Relaxed point defects in AlIn3O6 (Ia-3)

Each is one defect in a periodic cell, named by the atoms that it adds and removes. Nearby atoms may have rearranged, and its site needn't be the most stable one. Unless it was free, the lattice is the bulk crystal's, which may come from another functional.

One O vacancy (Al8In24O47, charge +2), loosely relaxed in r2SCAN+rVV10:
79
Lattice="0 0 -9.8192 0 9.8192 0 9.8192 0 0" pbc="T T T"
In 7.351 5.263 -9.812
In 2.452 9.477 -9.799
In 4.906 2.472 -9.454
In 9.805 7.378 -9.463
O 1.079 3.335 -8.68
O 8.653 1.635 -8.605
O 6.535 3.7 -8.605
O 1.623 6.121 -8.643
O 6.073 6.565 -8.614
O 3.71 8.144 -8.646
O 8.183 8.619 -8.628
O 3.283 1.221 -8.444
O 6.111 1.167 -8.167
O 3.642 3.739 -8.184
O 8.593 6.096 -8.171
O 1.221 8.661 -8.151
Al 2.261 2.567 -7.548
In 4.665 9.648 -7.504
Al 7.376 2.434 -7.37
In 5.23 4.931 -7.382
Al 2.436 7.35 -7.39
Al 7.385 7.348 -7.363
In 9.481 9.816 -7.354
In 0.311 4.961 -7.344
O 3.7 6.147 -6.559
O 1.347 1.231 -6.537
O 8.579 3.721 -6.542
O 6.168 8.603 -6.541
O 8.228 1.198 -6.077
O 5.967 3.177 -6.114
O 1.657 3.716 -6.133
O 6.543 6.067 -6.091
O 1.194 6.579 -6.113
O 8.668 8.167 -6.108
O 3.363 8.733 -6.093
In 0.013 2.474 -5.248
In 4.947 7.35 -5.24
In 2.379 0.263 -4.881
In 7.364 4.545 -4.902
In 2.461 5.282 -4.917
In 7.407 9.451 -4.889
In 9.802 7.331 -4.537
In 5.007 2.478 -4.436
O 3.288 3.673 -3.774
O 6.602 1.201 -3.704
O 1.186 1.615 -3.698
O 8.647 3.262 -3.701
O 8.163 6.109 -3.729
O 3.733 6.555 -3.707
O 6.111 8.171 -3.7
O 1.627 8.572 -3.71
O 3.74 1.13 -3.467
O 1.211 6.063 -3.267
O 6.15 3.752 -3.225
O 8.625 8.625 -3.244
Al 2.426 2.476 -2.472
In 4.554 4.923 -2.455
In 9.446 4.916 -2.451
In 5.292 9.794 -2.465
Al 7.387 2.455 -2.431
Al 2.448 7.357 -2.446
Al 7.375 7.354 -2.444
In 0.353 9.789 -2.417
O 1.197 3.72 -1.68
O 8.617 1.168 -1.646
O 6.118 6.082 -1.648
O 3.703 8.68 -1.644
O 1.688 1.214 -1.168
O 6.069 1.628 -1.195
O 3.718 3.25 -1.224
O 8.159 3.699 -1.17
O 3.264 6.13 -1.196
O 8.64 6.544 -1.197
O 1.19 8.177 -1.184
O 6.565 8.604 -1.172
In 9.784 2.457 -0.398
In 4.92 7.358 -0.391
In 2.417 4.594 -0.055
In 7.383 0.343 -0.007

One Al vacancy (Al7In24O48, charge -3), loosely relaxed in r2SCAN+rVV10:
79
Lattice="0 0 -9.8192 0 9.8192 0 9.8192 0 0" pbc="T T T"
In 7.362 0.377 -9.795
In 7.414 5.262 -9.799
In 4.923 2.514 -9.474
In 0.026 7.358 -9.44
O 3.628 0.998 -8.962
O 0.856 3.629 -8.822
O 8.692 1.603 -8.609
O 6.666 3.705 -8.63
O 1.652 6.185 -8.608
O 6.14 6.579 -8.628
O 3.724 8.065 -8.613
O 8.17 8.604 -8.649
O 3.914 4.056 -8.536
O 6.187 1.208 -8.172
O 1.212 8.689 -8.215
O 8.618 6.121 -8.133
Al 7.366 2.454 -7.364
In 5.298 4.933 -7.377
Al 2.458 7.364 -7.363
Al 7.368 7.364 -7.363
In 4.568 9.808 -7.42
In 9.436 9.794 -7.351
In 0.346 4.921 -7.305
O 8.545 3.7 -6.557
O 6.115 8.607 -6.593
O 3.704 6.038 -6.511
O 1 0.857 -6.195
O 8.067 1.203 -6.098
O 6.04 3.306 -6.118
O 6.562 6.124 -6.078
O 1.191 6.665 -6.113
O 8.594 8.15 -6.098
O 3.263 8.544 -6.117
O 4.054 1.286 -5.909
O 1.28 3.914 -5.76
In 9.809 2.395 -5.253
In 4.888 7.37 -5.285
In 2.515 0.345 -4.898
In 7.371 4.532 -4.932
In 2.444 5.296 -4.883
In 7.32 9.465 -4.927
In 0.022 7.412 -4.555
In 4.935 2.44 -4.523
O 3.308 3.701 -3.779
O 6.581 1.189 -3.681
O 8.609 3.225 -3.706
O 8.175 6.114 -3.737
O 3.743 6.56 -3.693
O 6.084 8.171 -3.703
O 1.687 8.616 -3.697
O 1.21 1.648 -3.634
O 6.126 3.739 -3.259
O 8.617 8.647 -3.261
O 3.707 1.188 -3.154
O 1.192 6.138 -3.239
In 0.38 0.023 -2.459
Al 2.457 2.455 -2.455
Al 7.366 2.455 -2.454
In 9.468 4.89 -2.501
Al 2.458 7.365 -2.453
Al 7.367 7.363 -2.453
In 5.265 0.019 -2.408
In 4.535 4.886 -2.448
O 1.207 3.721 -1.754
O 8.606 1.169 -1.65
O 3.723 8.592 -1.667
O 6.117 6.08 -1.645
O 3.703 3.26 -1.275
O 6.122 1.683 -1.202
O 8.151 3.72 -1.227
O 3.227 6.112 -1.211
O 8.651 6.555 -1.203
O 1.172 8.168 -1.214
O 6.558 8.613 -1.17
O 1.606 1.209 -1.129
In 9.796 2.467 -0.386
In 4.892 7.316 -0.352
In 2.399 4.565 -0.011
In 2.47 9.433 -0.024

One Al vacancy (Al7In24O48, charge -2, atomic moments summing to 0.9 μB), loosely relaxed in r2SCAN+rVV10:
79
Lattice="0 0 -9.8192 0 9.8192 0 9.8192 0 0" pbc="T T T"
In 7.369 0.372 -9.806
In 7.409 5.265 -9.804
In 4.935 2.519 -9.485
In 0.015 7.366 -9.446
O 3.632 1.008 -8.959
O 0.858 3.633 -8.813
O 8.695 1.613 -8.605
O 6.66 3.703 -8.627
O 1.644 6.189 -8.616
O 6.137 6.578 -8.628
O 3.722 8.071 -8.612
O 8.175 8.609 -8.646
O 3.906 4.054 -8.542
O 6.192 1.201 -8.179
O 1.215 8.69 -8.205
O 8.615 6.122 -8.136
Al 7.367 2.454 -7.363
In 5.3 4.937 -7.384
Al 2.458 7.364 -7.363
Al 7.367 7.364 -7.363
In 4.58 9.796 -7.427
In 0.334 4.933 -7.298
In 9.433 9.792 -7.344
O 6.117 8.606 -6.59
O 8.54 3.708 -6.549
O 3.7 6.037 -6.52
O 1.011 0.859 -6.189
O 8.073 1.206 -6.099
O 6.037 3.296 -6.122
O 6.557 6.118 -6.081
O 1.193 6.658 -6.114
O 8.597 8.15 -6.098
O 3.272 8.539 -6.11
O 4.054 1.277 -5.915
O 1.279 3.905 -5.764
In 4.9 7.362 -5.28
In 9.797 2.391 -5.242
In 2.521 0.333 -4.885
In 7.365 4.536 -4.921
In 2.437 5.299 -4.881
In 7.324 9.464 -4.922
In 0.016 7.407 -4.552
In 4.938 2.434 -4.52
O 3.299 3.698 -3.782
O 6.58 1.19 -3.684
O 8.608 3.228 -3.703
O 8.173 6.115 -3.737
O 3.74 6.555 -3.699
O 6.083 8.17 -3.702
O 1.684 8.613 -3.696
O 1.203 1.641 -3.629
O 6.12 3.737 -3.264
O 8.615 8.648 -3.26
O 3.706 1.19 -3.161
O 1.192 6.135 -3.239
In 0.375 0.012 -2.451
Al 2.457 2.455 -2.455
Al 7.366 2.455 -2.454
In 4.539 4.897 -2.456
In 9.465 4.895 -2.497
Al 2.458 7.365 -2.453
Al 7.367 7.364 -2.453
In 5.268 0.014 -2.411
O 1.209 3.72 -1.748
O 3.722 8.595 -1.667
O 8.611 1.172 -1.645
O 6.118 6.08 -1.648
O 3.711 3.268 -1.28
O 6.123 1.681 -1.205
O 8.151 3.719 -1.224
O 3.231 6.115 -1.212
O 8.651 6.556 -1.205
O 1.174 8.173 -1.208
O 6.56 8.613 -1.17
O 1.616 1.213 -1.128
In 9.794 2.474 -0.389
In 4.898 7.321 -0.354
In 2.394 4.576 -0.024
In 2.476 9.431 -0.026

One In vacancy (Al8In23O48, charge -3), loosely relaxed in r2SCAN+rVV10:
79
Lattice="0 0 -9.8192 0 9.8192 0 9.8192 0 0" pbc="T T T"
In 2.482 4.543 -9.808
In 7.312 0.373 -9.747
In 2.524 9.466 -9.697
In 0.009 7.37 -9.466
In 4.853 2.315 -9.329
O 3.105 1.32 -8.679
O 1.596 6.087 -8.657
O 3.614 7.976 -8.684
O 8.189 8.605 -8.656
O 8.7 1.646 -8.616
O 1.152 3.309 -8.617
O 6.555 3.724 -8.65
O 6.109 6.544 -8.621
O 6.192 1.211 -8.161
O 3.701 3.771 -8.169
O 8.604 6.094 -8.18
O 1.163 8.624 -8.161
In 9.456 0 -7.367
Al 2.468 2.437 -7.356
Al 7.343 2.43 -7.377
In 0.336 4.908 -7.366
In 5.278 4.908 -7.366
Al 2.465 7.381 -7.376
Al 7.344 7.388 -7.355
O 1.164 1.193 -6.571
O 8.604 3.724 -6.552
O 3.701 6.046 -6.561
O 6.191 8.606 -6.573
O 8.189 1.212 -6.079
O 6.11 3.272 -6.112
O 1.597 3.73 -6.074
O 6.555 6.094 -6.082
O 1.152 6.508 -6.116
O 8.699 8.172 -6.117
O 3.103 8.498 -6.054
O 3.616 1.839 -6.048
In 4.852 7.503 -5.405
In 0.009 2.447 -5.266
In 2.524 0.352 -5.034
In 7.312 9.446 -4.986
In 7.367 4.553 -4.912
In 2.481 5.275 -4.924
In 4.907 2.441 -4.589
In 0.042 7.392 -4.555
O 6.577 1.203 -3.734
O 1.208 1.63 -3.726
O 8.648 3.264 -3.697
O 3.26 3.719 -3.701
O 8.193 6.115 -3.734
O 3.759 6.574 -3.733
O 6.077 8.167 -3.711
O 1.668 8.637 -3.712
O 3.728 1.171 -3.27
O 6.118 3.721 -3.265
O 1.219 6.1 -3.257
O 8.616 8.649 -3.279
In 5.287 -0.001 -2.456
Al 2.486 2.429 -2.458
In 4.555 4.909 -2.457
In 9.478 4.909 -2.457
Al 2.486 7.389 -2.455
Al 7.361 7.38 -2.473
In 0.386 9.818 -2.455
Al 7.361 2.438 -2.441
O 1.219 3.718 -1.658
O 8.617 1.169 -1.633
O 6.119 6.097 -1.649
O 3.728 8.648 -1.642
O 1.668 1.181 -1.2
O 6.078 1.651 -1.203
O 3.76 3.245 -1.18
O 8.193 3.703 -1.181
O 3.26 6.099 -1.213
O 8.649 6.554 -1.216
O 1.208 8.186 -1.187
O 6.577 8.614 -1.179
In 0.043 2.427 -0.359
In 4.907 7.378 -0.324
In 7.367 5.264 -0.001

One In vacancy (Al8In23O48, charge -2, atomic moments summing to 0.9 μB), loosely relaxed in r2SCAN+rVV10:
79
Lattice="0 0 -9.8192 0 9.8192 0 9.8192 0 0" pbc="T T T"
In 7.338 0.358 -9.775
In 2.477 4.543 -9.815
In 2.516 9.457 -9.709
In 0.011 7.363 -9.477
In 4.844 2.326 -9.342
O 3.122 1.303 -8.657
O 1.601 6.087 -8.658
O 3.625 7.987 -8.667
O 8.187 8.603 -8.66
O 8.679 1.647 -8.614
O 1.156 3.298 -8.613
O 6.546 3.686 -8.643
O 6.107 6.53 -8.626
O 3.697 3.767 -8.173
O 8.603 6.083 -8.189
O 1.162 8.621 -8.167
O 6.195 1.19 -8.141
In 9.46 0 -7.367
Al 2.454 2.449 -7.352
Al 7.362 2.441 -7.351
In 0.34 4.909 -7.366
In 5.267 4.908 -7.366
Al 2.455 7.369 -7.38
Al 7.362 7.377 -7.382
O 1.162 1.197 -6.565
O 3.698 6.05 -6.558
O 6.195 8.627 -6.591
O 8.604 3.735 -6.542
O 8.187 1.214 -6.075
O 3.626 1.829 -6.067
O 6.107 3.286 -6.107
O 1.601 3.73 -6.073
O 6.546 6.131 -6.089
O 1.156 6.519 -6.119
O 8.678 8.172 -6.12
O 3.124 8.516 -6.077
In 4.846 7.491 -5.391
In 0.009 2.454 -5.255
In 2.516 0.361 -5.023
In 7.337 9.46 -4.958
In 7.361 4.567 -4.906
In 2.476 5.274 -4.917
In 4.907 2.445 -4.583
In 0.037 7.389 -4.556
O 6.573 1.207 -3.723
O 1.207 1.631 -3.718
O 8.643 3.269 -3.695
O 3.263 3.716 -3.705
O 8.191 6.119 -3.738
O 3.757 6.576 -3.731
O 6.08 8.175 -3.733
O 1.674 8.635 -3.728
O 3.726 1.17 -3.276
O 6.118 3.722 -3.261
O 1.218 6.101 -3.259
O 8.622 8.648 -3.276
In 5.28 -0.001 -2.457
Al 2.484 2.432 -2.456
In 4.554 4.909 -2.456
In 9.479 4.909 -2.457
Al 2.484 7.385 -2.458
Al 7.363 7.374 -2.475
In 0.392 9.818 -2.456
Al 7.363 2.444 -2.438
O 1.218 3.717 -1.656
O 6.119 6.096 -1.653
O 8.622 1.17 -1.637
O 3.726 8.649 -1.637
O 1.674 1.183 -1.185
O 6.081 1.643 -1.18
O 3.757 3.243 -1.182
O 8.192 3.699 -1.177
O 3.262 6.102 -1.209
O 8.644 6.549 -1.217
O 1.207 8.186 -1.196
O 6.573 8.611 -1.19
In 0.038 2.429 -0.357
In 4.907 7.372 -0.331
In 7.36 5.25 -0.007

One interstitial O atom (Al8In24O49, charge -2), relaxed in r2SCAN+rVV10:
81
Lattice="0 0 -9.8192 0 9.8192 0 9.8192 0 0" pbc="T T T"
O 0.012 0.013 -9.809
In 7.393 5.295 -9.785
In 2.316 9.446 -9.75
In 4.907 2.426 -9.465
In 9.775 7.527 -9.425
O 3.237 1.189 -8.632
O 8.529 1.866 -8.594
O 1.19 3.235 -8.631
O 6.496 3.753 -8.641
O 1.655 6.085 -8.63
O 6.067 6.561 -8.583
O 3.713 8.169 -8.593
O 7.98 8.617 -8.505
O 6.088 1.189 -8.168
O 3.697 3.72 -8.169
O 8.616 6.131 -8.147
O 1.228 8.527 -7.955
In 9.449 0.071 -7.506
Al 2.448 2.446 -7.374
Al 7.328 2.504 -7.371
In 0.357 4.905 -7.395
In 5.24 4.934 -7.369
In 4.547 9.807 -7.37
Al 2.451 7.325 -7.317
Al 7.342 7.394 -7.302
O 1.191 1.189 -6.584
O 8.608 3.778 -6.538
O 3.707 6.086 -6.51
O 6.091 8.664 -6.473
O 8.171 1.227 -6.109
O 3.722 1.651 -6.125
O 6.088 3.309 -6.115
O 1.652 3.695 -6.1
O 6.535 6.138 -6.062
O 1.18 6.495 -6.067
O 8.655 8.19 -6.063
O 3.283 8.606 -6.042
In 9.808 2.451 -5.274
In 4.912 7.393 -5.215
In 2.429 0.355 -4.914
In 7.395 4.606 -4.91
In 2.453 5.239 -4.886
In 7.419 9.487 -4.883
In 4.935 2.45 -4.582
In 0.037 7.392 -4.524
O 6.563 1.236 -3.755
O 1.191 1.652 -3.735
O 8.666 3.348 -3.73
O 3.311 3.705 -3.735
O 8.195 6.147 -3.697
O 3.76 6.534 -3.683
O 6.124 8.194 -3.673
O 1.675 8.615 -3.689
O 3.755 1.179 -3.325
O 6.139 3.758 -3.289
O 1.238 6.065 -3.259
O 8.655 8.653 -3.213
Al 2.505 2.448 -2.495
Al 7.396 2.517 -2.48
In 5.298 0.036 -2.428
In 4.606 4.911 -2.429
In 9.489 4.937 -2.403
Al 2.518 7.339 -2.426
Al 7.398 7.397 -2.423
In 0.398 9.773 -2.293
O 8.619 1.315 -1.843
O 1.228 3.711 -1.651
O 6.149 6.122 -1.627
O 3.759 8.652 -1.63
O 1.867 1.226 -1.293
O 6.133 1.673 -1.205
O 3.78 3.283 -1.215
O 8.189 3.757 -1.169
O 3.348 6.089 -1.158
O 8.655 6.607 -1.166
O 1.316 7.978 -1.203
O 6.609 8.653 -1.166
In 0.072 2.315 -0.373
In 4.938 7.414 -0.333
In 7.529 0.397 -0.047
In 2.451 4.546 -0.014

One interstitial O atom (Al8In24O49, charge -1, atomic moments summing to 0.9 μB), loosely relaxed in r2SCAN+rVV10:
81
Lattice="0 0 -9.8192 0 9.8192 0 9.8192 0 0" pbc="T T T"
O 0.012 0.012 -9.809
In 7.379 5.287 -9.79
In 2.395 9.457 -9.799
In 4.907 2.441 -9.459
In 9.783 7.441 -9.444
O 3.24 1.196 -8.634
O 8.543 1.827 -8.59
O 1.196 3.254 -8.619
O 6.508 3.746 -8.632
O 1.647 6.099 -8.64
O 6.074 6.565 -8.586
O 3.708 8.173 -8.606
O 8.029 8.608 -8.523
O 6.088 1.192 -8.159
O 3.7 3.727 -8.166
O 8.613 6.116 -8.147
O 1.193 8.573 -8.042
In 9.423 0.07 -7.433
Al 2.453 2.453 -7.366
Al 7.332 2.504 -7.358
In 0.357 4.91 -7.378
In 5.247 4.933 -7.36
In 4.546 9.812 -7.366
Al 2.452 7.339 -7.346
Al 7.347 7.381 -7.306
O 1.19 1.189 -6.581
O 8.609 3.773 -6.529
O 3.704 6.097 -6.531
O 6.098 8.661 -6.493
O 8.158 1.235 -6.088
O 3.728 1.652 -6.119
O 6.087 3.304 -6.106
O 1.649 3.703 -6.092
O 6.543 6.135 -6.059
O 1.184 6.528 -6.094
O 8.653 8.193 -6.067
O 3.263 8.612 -6.073
In 9.811 2.458 -5.265
In 4.909 7.396 -5.231
In 2.442 0.361 -4.918
In 7.389 4.59 -4.896
In 2.459 5.253 -4.899
In 7.404 9.482 -4.881
In 4.938 2.45 -4.566
In 0.034 7.385 -4.533
O 6.582 1.23 -3.725
O 1.193 1.65 -3.731
O 8.662 3.312 -3.703
O 3.304 3.708 -3.737
O 8.198 6.14 -3.705
O 3.76 6.541 -3.692
O 6.119 8.191 -3.678
O 1.688 8.608 -3.71
O 3.749 1.182 -3.306
O 6.143 3.746 -3.266
O 1.236 6.07 -3.269
O 8.656 8.653 -3.217
Al 2.499 2.461 -2.492
Al 7.393 2.503 -2.452
In 5.299 0.03 -2.431
In 4.6 4.911 -2.436
In 9.488 4.932 -2.42
Al 2.515 7.339 -2.439
Al 7.392 7.389 -2.432
In 0.423 9.773 -2.365
O 8.653 1.27 -1.757
O 1.233 3.727 -1.65
O 6.147 6.115 -1.631
O 3.759 8.651 -1.638
O 1.817 1.234 -1.275
O 6.136 1.67 -1.192
O 3.773 3.277 -1.213
O 8.199 3.743 -1.158
O 3.337 6.097 -1.166
O 8.651 6.588 -1.179
O 1.302 8.016 -1.209
O 6.605 8.646 -1.164
In 0.063 2.402 -0.354
In 4.939 7.4 -0.339
In 7.45 0.385 0
In 2.468 4.555 -0.008

One interstitial Al atom (Al9In24O48, charge +3), loosely relaxed in r2SCAN+rVV10:
81
Lattice="0 0 -9.8192 0 9.8192 0 9.8192 0 0" pbc="T T T"
In 4.884 2.449 -9.504
In 0.096 7.263 -9.516
O 3.203 1.235 -8.672
O 6.545 3.684 -8.664
O 8.597 1.565 -8.637
O 1.158 3.258 -8.607
O 1.681 6.081 -8.633
O 6.109 6.526 -8.594
O 3.714 8.154 -8.613
O 7.97 8.743 -8.472
O 6.04 1.093 -8.192
O 3.712 3.721 -8.194
O 8.654 6.11 -8.182
O 1.214 8.585 -8.242
In 4.281 -0.001 -7.366
In 9.703 0 -7.366
Al 2.464 2.513 -7.368
Al 7.397 2.645 -7.395
In 0.393 4.908 -7.364
In 5.228 4.908 -7.364
Al 2.464 7.304 -7.362
Al 7.09 9.818 -7.366
Al 7.397 7.172 -7.335
O 1.213 1.233 -6.49
O 8.654 3.706 -6.546
O 3.711 6.096 -6.535
O 6.039 8.724 -6.541
O 7.967 1.073 -6.26
O 3.714 1.662 -6.117
O 6.109 3.291 -6.135
O 1.681 3.736 -6.097
O 6.545 6.134 -6.065
O 1.158 6.56 -6.123
O 8.597 8.252 -6.094
O 3.203 8.583 -6.059
In 0.098 2.556 -5.213
In 4.884 7.369 -5.227
In 7.351 4.57 -4.881
In 2.461 5.281 -4.887
In 2.486 0.365 -4.845
In 4.91 2.477 -4.564
In 7.476 9.446 -4.641
In 0.025 7.349 -4.535
O 6.571 1.228 -3.723
O 1.2 1.656 -3.693
O 8.643 3.276 -3.736
O 3.272 3.706 -3.743
O 8.184 6.119 -3.725
O 3.737 6.557 -3.687
O 6.099 8.162 -3.694
O 1.659 8.606 -3.73
O 3.725 1.195 -3.26
O 6.119 3.74 -3.273
O 1.216 6.083 -3.258
O 8.67 8.587 -3.156
In 0.429 -0.001 -2.456
In 5.241 0 -2.454
Al 2.473 2.477 -2.457
Al 7.368 2.505 -2.484
In 4.551 4.909 -2.456
In 9.482 4.909 -2.456
Al 2.473 7.34 -2.454
Al 7.368 7.313 -2.427
O 8.67 1.232 -1.755
O 1.217 3.734 -1.654
O 3.725 8.623 -1.651
O 6.119 6.078 -1.638
O 1.659 1.212 -1.179
O 6.099 1.656 -1.216
O 3.738 3.262 -1.225
O 8.185 3.699 -1.186
O 3.272 6.111 -1.17
O 8.643 6.543 -1.175
O 1.201 8.161 -1.218
O 6.571 8.589 -1.187
In 0.026 2.469 -0.375
In 7.475 0.372 -0.271
In 4.91 7.34 -0.348
In 2.488 9.452 -0.067
In 2.463 4.537 -0.024
In 7.351 5.247 -0.03

One interstitial In atom (Al8In25O48, charge +3), loosely relaxed in r2SCAN+rVV10:
81
Lattice="0 0 -9.8192 0 9.8192 0 9.8192 0 0" pbc="T T T"
In 4.97 2.484 -9.507
In 9.802 7.392 -9.485
O 3.364 1.12 -8.732
O 8.859 1.535 -8.672
O 1.118 3.348 -8.678
In 1.25 1.235 -8.573
O 6.608 3.691 -8.639
O 1.629 6.173 -8.629
O 6.075 6.533 -8.611
O 3.74 8.116 -8.64
O 8.108 8.563 -8.624
O 1.151 8.849 -8.283
O 6.179 1.191 -8.194
O 3.745 3.767 -8.183
O 8.602 6.091 -8.185
In 5.319 4.928 -7.366
Al 2.512 7.328 -7.354
Al 7.31 7.304 -7.362
In 4.604 9.787 -7.4
Al 7.327 2.468 -7.309
In 0.315 4.968 -7.334
In 9.242 9.595 -7.179
Al 2.798 2.82 -7.022
O 8.632 3.692 -6.551
O 3.707 6.063 -6.561
O 6.112 8.627 -6.557
O 1.119 1.092 -6.459
O 8.118 1.18 -6.083
O 3.755 1.65 -6.09
O 6.063 3.259 -6.114
O 1.638 3.741 -6.05
O 6.541 6.101 -6.08
O 1.182 6.607 -6.129
O 3.271 8.634 -6.129
O 8.538 8.032 -6.044
In 4.91 7.356 -5.265
In 9.783 2.421 -5.215
In 2.483 0.317 -4.855
In 7.356 4.556 -4.91
In 2.455 5.318 -4.892
In 7.313 9.432 -4.859
In 4.925 2.454 -4.508
In 0.001 7.362 -4.522
O 3.26 3.707 -3.757
O 6.533 1.21 -3.75
O 8.626 3.266 -3.708
O 8.157 6.128 -3.748
O 3.742 6.54 -3.72
O 6.074 8.155 -3.692
O 1.637 8.601 -3.728
O 1.192 1.629 -3.642
O 6.101 3.739 -3.283
O 1.211 6.072 -3.287
O 8.607 8.645 -3.258
O 3.692 1.181 -3.218
In 5.3 0 -2.46
Al 2.47 2.512 -2.494
Al 7.305 2.458 -2.511
In 4.558 4.909 -2.466
In 9.434 4.96 -2.507
Al 2.46 7.309 -2.517
Al 7.358 7.356 -2.464
In 0.337 9.8 -2.427
O 3.779 8.538 -1.789
O 8.564 1.196 -1.714
O 1.181 3.738 -1.695
O 6.131 6.071 -1.666
O 8.038 3.774 -1.279
O 1.2 8.105 -1.257
O 6.093 1.635 -1.221
O 3.694 3.27 -1.19
O 3.267 6.111 -1.196
O 8.646 6.562 -1.215
O 6.564 8.605 -1.176
O 1.534 1.146 -0.964
In 9.601 2.635 -0.574
In 4.964 7.311 -0.389
In 2.644 9.24 -0.226
In 7.395 0.335 -0.02
In 2.425 4.604 -0.036
In 7.363 5.297 -0.002

One interstitial In atom (Al8In25O48, charge +1), relaxed in r2SCAN+rVV10:
81
Lattice="0 0 -9.8192 0 9.8192 0 9.8192 0 0" pbc="T T T"
In 7.394 0.382 -9.799
In 7.36 5.319 -9.799
In 4.928 2.477 -9.487
In 0.023 7.393 -9.438
In 1.075 1.066 -8.747
O 3.268 1.196 -8.653
O 8.517 1.839 -8.653
O 6.518 3.749 -8.657
O 3.725 8.157 -8.659
O 1.177 3.262 -8.62
O 1.644 6.077 -8.63
O 6.064 6.563 -8.589
O 8.101 8.59 -8.591
O 6.078 1.19 -8.179
O 3.714 3.751 -8.161
O 8.597 6.093 -8.16
O 1.165 8.513 -7.976
Al 7.32 2.492 -7.374
In 5.262 4.929 -7.358
In 4.554 9.793 -7.388
In 0.334 4.925 -7.343
Al 2.447 7.319 -7.327
Al 7.301 7.319 -7.343
Al 2.642 2.648 -7.181
In 9.306 9.56 -7.153
O 1.194 1.169 -6.554
O 8.616 3.724 -6.54
O 3.692 6.089 -6.548
O 6.102 8.641 -6.539
O 8.155 1.163 -6.096
O 3.748 1.663 -6.112
O 6.09 3.271 -6.129
O 1.661 3.711 -6.07
O 6.52 6.106 -6.07
O 1.162 6.513 -6.07
O 3.281 8.615 -6.097
O 8.532 8.02 -6.009
In 9.793 2.433 -5.266
In 4.905 7.374 -5.249
In 2.477 0.334 -4.896
In 7.374 4.571 -4.916
In 2.463 5.26 -4.892
In 7.337 9.445 -4.856
In 4.929 2.461 -4.562
In 0.022 7.357 -4.501
O 6.565 1.231 -3.757
O 1.192 1.642 -3.743
O 8.643 3.284 -3.718
O 3.273 3.69 -3.732
O 8.167 6.139 -3.72
O 3.751 6.518 -3.715
O 6.101 8.166 -3.681
O 1.661 8.595 -3.729
O 3.751 1.161 -3.307
O 6.107 3.749 -3.303
O 1.233 6.062 -3.257
O 8.639 8.66 -3.235
In 5.321 0.021 -2.463
Al 2.495 2.446 -2.501
Al 7.32 2.477 -2.52
In 9.447 4.963 -2.484
Al 2.479 7.299 -2.503
In 0.384 0.021 -2.428
In 4.574 4.904 -2.448
Al 7.385 7.383 -2.437
O 3.812 8.531 -1.803
O 8.592 1.228 -1.721
O 1.163 3.724 -1.662
O 6.141 6.099 -1.655
O 1.843 1.166 -1.308
O 8.023 3.809 -1.287
O 6.094 1.66 -1.225
O 3.726 3.281 -1.206
O 3.284 6.101 -1.181
O 8.663 6.584 -1.181
O 1.231 8.098 -1.231
O 6.586 8.637 -1.159
In 9.563 2.663 -0.512
In 4.964 7.335 -0.375
In 2.67 9.307 -0.265
In 2.435 4.554 -0.028

One interstitial In atom (Al8In25O48, charge +2, atomic moments summing to 0.7 μB), loosely relaxed in r2SCAN+rVV10:
81
Lattice="0 0 -9.8192 0 9.8192 0 9.8192 0 0" pbc="T T T"
In 4.973 2.483 -9.511
In 9.808 7.391 -9.483
O 3.387 1.113 -8.757
O 1.094 3.369 -8.686
In 1.258 1.24 -8.565
O 8.821 1.561 -8.65
O 6.606 3.696 -8.639
O 1.628 6.172 -8.626
O 6.076 6.537 -8.611
O 3.745 8.112 -8.641
O 8.118 8.569 -8.617
O 1.174 8.811 -8.256
O 6.178 1.194 -8.193
O 3.738 3.767 -8.19
O 8.596 6.098 -8.181
In 5.313 4.928 -7.367
Al 2.499 7.342 -7.362
Al 7.309 7.306 -7.359
In 4.608 9.784 -7.405
Al 7.341 2.46 -7.321
In 0.31 4.97 -7.336
In 9.253 9.584 -7.156
Al 2.788 2.81 -7.033
O 3.701 6.064 -6.564
O 6.111 8.624 -6.558
O 8.629 3.694 -6.546
O 1.111 1.067 -6.436
O 8.113 1.18 -6.078
O 3.755 1.643 -6.097
O 6.064 3.257 -6.12
O 1.631 3.734 -6.051
O 6.533 6.098 -6.08
O 1.182 6.604 -6.125
O 3.276 8.631 -6.128
O 8.53 8.021 -6.038
In 4.906 7.358 -5.266
In 9.78 2.416 -5.212
In 2.482 0.312 -4.853
In 7.356 4.556 -4.914
In 2.454 5.311 -4.892
In 7.313 9.429 -4.862
In 4.925 2.453 -4.514
In 0.001 7.363 -4.52
O 3.257 3.701 -3.756
O 6.538 1.21 -3.747
O 8.623 3.265 -3.708
O 8.156 6.128 -3.747
O 3.742 6.532 -3.724
O 6.075 8.153 -3.692
O 1.642 8.595 -3.723
O 1.194 1.629 -3.644
O 6.098 3.739 -3.29
O 1.211 6.074 -3.282
O 8.606 8.644 -3.253
O 3.697 1.181 -3.22
In 5.302 0 -2.459
Al 2.461 2.499 -2.479
Al 7.308 2.461 -2.511
In 4.557 4.905 -2.466
In 9.431 4.957 -2.506
Al 2.464 7.308 -2.516
Al 7.359 7.356 -2.464
In 0.338 9.805 -2.43
O 3.785 8.529 -1.802
O 8.571 1.204 -1.704
O 1.181 3.743 -1.701
O 6.13 6.072 -1.667
O 8.026 3.78 -1.287
O 1.206 8.115 -1.251
O 6.1 1.639 -1.226
O 3.696 3.275 -1.192
O 3.266 6.111 -1.198
O 8.645 6.567 -1.214
O 6.568 8.606 -1.177
O 1.562 1.17 -1.004
In 9.589 2.662 -0.562
In 4.961 7.311 -0.391
In 2.668 9.252 -0.239
In 7.393 0.337 -0.015
In 2.419 4.607 -0.038
In 7.365 5.299 -0.001
